Relaxed surfaces of CsBaVO4 (Pnma)

Miller indices refer to the conventional cell with roughly a = 8.2 Å, b = 6.1 Å, c = 10.7 Å. A slab's termination, or an adsorbate's site, needn't be the most stable one. Unless it was free, the lattice is the bulk crystal's, which may come from another functional.

A (111) slab (12 Ba, 12 Cs, 48 O and 12 V atoms), relaxed in r2SCAN:
84
Lattice="10.0992 0 0 3.6023 11.5964 0 0 0 29.7472" pbc="T T F"
Cs 11.093 6.108 8.163
O 10.468 2.941 8.502
O 12.118 8.798 8.673
Cs 3.809 11.03 8.813
Ba 2.87 2.615 9.067
O 9.595 9.647 9.533
O 3.162 5.09 9.84
O 3.583 0.406 10.039
V 11.126 9.095 10.002
O 6.249 9.316 10.049
V 9.856 3.118 10.09
O 9.435 4.745 10.425
O 8.642 1.967 10.493
O 5.02 3.191 10.464
O 5.854 5.917 10.481
Ba 6.245 0.574 10.559
V 4.587 4.844 10.784
Ba 8.035 7.521 10.895
O 10.87 7.638 10.917
O 11.834 10.382 10.945
V 6.664 10.643 10.999
O 1.14 2.79 11.078
Cs 3.999 8.169 11.669
O 5.314 11.055 11.974
O 7.911 10.178 12.066
Ba 11.364 5.335 12.342
O 4.088 4.976 12.427
Cs 7.314 4.018 12.569
Ba 9.61 0.641 12.795
Cs 3.566 2.016 12.869
O 6.868 0.955 13.075
O 8.993 6.651 13.321
O 6.394 7.583 13.508
Cs 10.401 9.389 13.537
O 9.707 3.2 13.953
O 2.6 7.261 14.33
V 7.726 7.054 14.424
O 3.536 9.926 14.361
Ba 6.301 10.166 14.595
V 6.337 1.146 14.712
O 2.148 3.97 14.672
O 1.371 1.272 14.759
O 5.834 2.764 14.988
V 10.967 2.891 15.035
O 5.057 0.066 15.075
Ba 4.506 5.467 15.153
V 3.081 8.579 15.324
O 7.271 5.706 15.386
O 8.207 8.371 15.417
O 7.597 0.836 15.794
Cs 10.506 6.244 16.21
O 4.413 8.05 16.239
O 11.913 8.982 16.426
O 10.436 3.082 16.672
Cs 3.639 2.021 16.879
Ba 7.693 3.395 16.952
Cs 9.99 0.019 17.178
O 6.719 10.656 17.32
Ba 9.543 10.297 17.405
O 2.896 5.455 17.681
O 5.493 4.578 17.773
Cs 6.808 7.463 18.079
O 6.065 1.246 18.669
V 4.143 4.989 18.748
O 9.072 5.251 18.803
O 10.036 7.995 18.83
Ba 2.772 8.112 18.852
V 6.22 10.789 18.963
Ba 11.058 3.462 19.188
O 2.185 0.846 19.283
O 8.662 2.069 19.255
O 4.953 9.715 19.266
O 11.471 10.887 19.322
V 7.448 0.918 19.657
O 3.622 3.631 19.708
O 4.558 6.316 19.698
V 9.78 6.537 19.745
O 7.645 10.543 19.907
O 11.311 5.986 20.214
Ba 4.335 1.422 20.68
Cs 6.998 4.603 20.934
O 8.788 6.834 21.075
O 6.836 1.095 21.245
Cs 9.813 9.525 21.584

A (210) slab (16 Ba, 16 Cs, 64 O and 16 V atoms), relaxed in r2SCAN:
112
Lattice="10.5391 0 0 0 14.5305 0 0 0 30.1726" pbc="T T F"
O 8.439 5.928 8.391
O 7.369 13.193 8.391
O 0.399 7.255 8.938
O 4.871 14.52 8.938
V 9.341 6.964 9.405
V 6.468 14.229 9.405
Ba 8.712 3.619 9.512
Ba 7.096 10.884 9.512
O 0.893 3.601 9.596
Cs 5.796 6.786 9.598
O 4.376 10.867 9.596
Cs 10.013 14.051 9.598
O 7.324 1.177 9.736
O 8.484 8.442 9.736
Cs 4.41 2.703 9.892
Cs 0.86 9.968 9.892
O 1.886 1.062 10.501
O 3.383 8.327 10.501
V 1.034 2.497 10.886
Ba 1.708 6.077 10.947
O 9.515 6.088 10.889
V 4.235 9.762 10.886
Ba 3.561 13.343 10.947
O 6.293 13.353 10.889
O 9.94 2.088 11.305
O 5.868 9.354 11.305
O 6.98 3.817 11.452
O 8.828 11.082 11.452
O 4.527 5.07 12.075
O 0.743 12.335 12.075
O 1.759 3.37 12.165
O 3.51 10.635 12.165
O 4.623 1.095 12.507
Ba 7.42 1.161 12.482
O 0.646 8.36 12.507
Ba 8.389 8.426 12.482
V 6.121 4.754 12.623
V 9.688 12.019 12.623
O 6.923 6.224 12.985
O 8.886 13.489 12.985
Cs 9.61 4.374 13.352
Cs 6.199 11.639 13.352
Cs 0.953 0.516 13.629
Cs 4.317 7.781 13.629
O 1.64 6.079 13.694
O 3.629 13.344 13.694
V 4.475 0.285 13.993
V 0.795 7.55 13.993
O 6.013 3.883 14.083
O 9.795 11.149 14.083
Ba 3.265 3.831 14.301
Ba 2.005 11.096 14.301
O 9.74 7.192 14.528
O 6.068 14.457 14.528
O 8.919 1.503 15.017
O 6.889 8.768 15.017
O 3.65 1.247 15.156
O 1.62 8.512 15.156
O 0.799 2.823 15.645
O 4.471 10.089 15.645
Ba 7.274 6.184 15.872
Ba 8.535 13.45 15.872
O 4.526 6.132 16.09
O 0.744 13.397 16.09
V 9.745 2.465 16.18
V 6.064 9.73 16.18
Cs 6.222 2.234 16.543
O 8.899 3.936 16.479
Cs 9.587 9.499 16.543
O 6.91 11.201 16.479
Cs 0.929 5.641 16.821
Cs 4.34 12.907 16.821
O 3.617 3.791 17.188
O 1.653 11.057 17.188
V 4.418 5.261 17.55
V 0.851 12.527 17.55
Ba 2.15 1.589 17.69
O 9.893 1.655 17.666
Ba 3.119 8.854 17.69
O 5.916 8.92 17.666
O 8.78 6.645 18.007
O 7.029 13.91 18.007
O 6.012 4.945 18.097
O 9.796 12.21 18.097
O 3.559 6.198 18.72
O 1.711 13.464 18.72
O 4.671 0.661 18.867
O 0.599 7.927 18.867
Ba 8.831 3.938 19.226
Ba 6.978 11.203 19.226
V 6.304 0.253 19.287
O 1.024 3.927 19.284
V 9.505 7.518 19.287
O 4.246 11.192 19.284
O 7.156 1.688 19.672
O 8.653 8.953 19.672
Cs 9.679 0.047 20.28
Cs 6.13 7.312 20.28
O 2.055 1.573 20.436
O 3.215 8.838 20.436
Cs 4.743 3.229 20.575
O 9.646 6.414 20.576
Cs 0.526 10.495 20.575
O 6.163 13.679 20.576
Ba 1.827 6.396 20.661
Ba 3.443 13.661 20.661
V 1.198 3.051 20.768
V 4.071 10.316 20.768
O 10.14 2.76 21.235
O 5.668 10.025 21.235
O 2.1 4.087 21.781
O 3.17 11.353 21.781

A (101) slab (8 Ba, 8 Cs, 32 O and 8 V atoms), relaxed in r2SCAN with the first 20 atoms held:
56
Lattice="6.0316 0 0 0 13.2923 0 0 0 28.5346" pbc="T T F"
V 1.508 5.98 11.926
Ba 1.508 2.56 12.306
Ba 4.524 9.2 12.298
O 1.508 12.85 12.528
Cs 4.524 13.262 12.791
V 1.508 11.201 13.022
O 1.508 5.079 13.392
Cs 4.524 5.227 13.858
O 0.084 10.85 13.922
O 2.932 10.85 13.922
O 3.1 2.443 14.612
O 5.948 2.443 14.612
Cs 1.508 8.065 14.677
O 4.524 8.213 15.142
V 4.524 2.091 15.513
Cs 1.508 0.03 15.743
O 4.524 0.442 16.007
Ba 1.508 4.092 16.237
Ba 4.524 10.732 16.229
V 4.524 7.312 16.609
Cs 1.508 3.006 8.138
O 3.096 10.871 8.382
O 5.951 10.871 8.382
O 4.524 3.54 8.785
Cs 1.508 8.521 8.94
V 4.524 10.444 9.188
O 4.524 8.722 9.583
Ba 1.508 12.375 9.839
V 4.524 2.482 10.143
Ba 4.524 5.878 10.07
O 3.082 1.548 10.205
O 5.965 1.548 10.205
O 1.508 4.931 10.577
O 4.524 11.267 10.693
O 4.524 3.547 11.486
O 1.508 10.24 11.623
O 0.084 6.934 11.859
O 2.931 6.934 11.859
O 3.1 6.358 16.676
O 5.947 6.358 16.676
O 4.524 3.052 16.912
O 1.508 9.745 17.049
O 1.508 2.025 17.842
O 4.524 8.362 17.958
O 0.066 11.745 18.33
O 2.949 11.745 18.33
V 1.508 10.811 18.392
Ba 1.508 7.414 18.464
Ba 4.524 0.918 18.695
O 1.508 4.57 18.952
V 1.508 2.848 19.347
Cs 4.524 4.771 19.594
O 1.508 9.752 19.75
O 0.081 2.422 20.153
O 2.935 2.422 20.153
Cs 4.524 10.286 20.396

A (001) slab (4 Ba, 4 Cs, 16 O and 4 V atoms), relaxed in r2SCAN:
28
Lattice="6.0316 0 0 0 8.1002 0 0 0 25.7379" pbc="T T F"
Ba 1.508 3.805 8.501
O 3.112 1.844 8.582
O 5.935 1.844 8.582
Cs 4.524 7.028 9.191
V 4.524 2.351 9.38
O 4.524 4.064 9.466
O 1.508 6.221 9.486
O 4.524 1.726 10.995
Cs 1.508 1.081 11.088
O 1.508 4.083 11.148
V 1.508 5.795 11.141
O 0.079 6.369 11.902
O 2.937 6.369 11.902
Ba 4.524 4.1 12.324
Ba 4.524 0.049 13.413
O 0.079 2.319 13.836
O 2.937 2.319 13.836
O 1.508 0.033 14.59
V 1.508 1.745 14.597
Cs 1.508 5.131 14.65
O 4.524 5.776 14.743
O 4.524 0.014 16.272
O 1.508 2.17 16.252
V 4.524 6.401 16.357
Cs 4.524 2.978 16.547
O 3.112 5.894 17.155
O 5.935 5.894 17.155
Ba 1.508 7.855 17.237
